Relaxed crystal structures

Sc8Ta8N16H (P-6m2), no spin, relaxed in r2SCAN:
{"group": "P-6m2", "cell": {"a": 6.123, "c": 10.654}, "sites": [["H", "1a", 0, 0, 0], ["Sc", "2g", 0, 0, 0.2525], ["Sc", "6n", 0.4995, 0.5005, 0.2528], ["Ta", "1c", "1/3", "2/3", 0], ["Ta", "3j", 0.8296, 0.1704, 0], ["Ta", "1f", "2/3", "1/3", 0.5], ["Ta", "3k", 0.1666, 0.8334, 0.5], ["N", "2i", "2/3", "1/3", 0.1253], ["N", "6n", 0.1684, 0.8316, 0.1265], ["N", "2h", "1/3", "2/3", 0.3752], ["N", "6n", 0.8334, 0.1666, 0.3749]]}

HfTi2B6 (R-3m), relaxed in r2SCAN:
{"group": "R-3m", "cell": {"a": 5.307, "c": 9.982}, "sites": [["Hf", "3a", 0, 0, 0], ["Ti", "6c", 0, 0, 0.3329], ["B", "18g", 0.3311, 0, 0.5]]}

Hf2Ti7VN10 (Pm), relaxed in r2SCAN:
{"group": "Pm", "cell": {"a": 6.801, "b": 4.305, "c": 6.8, "beta": 90.02}, "sites": [["Hf", "1a", 0, 0, 0], ["V", "1a", 0.1969, 0, 0.3984], ["Ti", "1a", 0.81, 0, 0.59], ["Ti", "1a", 0.5903, 0, 0.1906], ["Ti", "1a", 0.4013, 0, 0.7931], ["N", "1a", 0.502, 0, 0.4938], ["N", "1a", 0.3036, 0, 0.0949], ["N", "1a", 0.6952, 0, 0.8931], ["N", "1a", 0.8963, 0, 0.2994], ["N", "1a", 0.1009, 0, 0.6931], ["Hf", "1b", 0.4976, 0.5, 0.495], ["Ti", "1b", 0.6966, 0.5, 0.897], ["Ti", "1b", 0.3068, 0.5, 0.0889], ["Ti", "1b", 0.0944, 0.5, 0.6905], ["Ti", "1b", 0.9007, 0.5, 0.2976], ["N", "1b", 0.0009, 0.5, -0.0066], ["N", "1b", 0.8029, 0.5, 0.5953], ["N", "1b", 0.1932, 0.5, 0.3929], ["N", "1b", 0.3972, 0.5, 0.7982], ["N", "1b", 0.6014, 0.5, 0.191]]}

Hf2Ti7VN10 (Pm), no spin, relaxed in r2SCAN:
{"group": "Pm", "cell": {"a": 6.786, "b": 4.295, "c": 6.799, "beta": 90.07}, "sites": [["Hf", "1a", 0, 0, 0], ["V", "1a", 0.1854, 0, 0.406], ["Ti", "1a", 0.8136, 0, 0.5889], ["Ti", "1a", 0.5901, 0, 0.1942], ["Ti", "1a", 0.3981, 0, 0.7908], ["N", "1a", 0.4996, 0, 0.4959], ["N", "1a", 0.3038, 0, 0.0978], ["N", "1a", 0.6927, 0, 0.8939], ["N", "1a", 0.8933, 0, 0.2981], ["N", "1a", 0.1002, 0, 0.6958], ["Hf", "1b", 0.4963, 0.5, 0.4941], ["Ti", "1b", 0.6912, 0.5, 0.9002], ["Ti", "1b", 0.3049, 0.5, 0.0924], ["Ti", "1b", 0.0977, 0.5, 0.6919], ["Ti", "1b", 0.9034, 0.5, 0.299], ["N", "1b", -0.0015, 0.5, -0.0042], ["N", "1b", 0.8042, 0.5, 0.5967], ["N", "1b", 0.1928, 0.5, 0.3935], ["N", "1b", 0.3959, 0.5, 0.7984], ["N", "1b", 0.6005, 0.5, 0.1926]]}

HfTi4N5 (C2/m), relaxed in r2SCAN:
{"group": "C2/m", "cell": {"a": 10.088, "b": 3.046, "c": 7.45, "beta": 119.36}, "sites": [["Hf", "2a", 0, 0, 0], ["Ti", "4i", 0.3975, 0, 0.591], ["Ti", "4i", 0.8085, 0, 0.2127], ["N", "2c", 0, 0, 0.5], ["N", "4i", 0.2014, 0, 0.3042], ["N", "4i", 0.6039, 0, 0.8977]]}
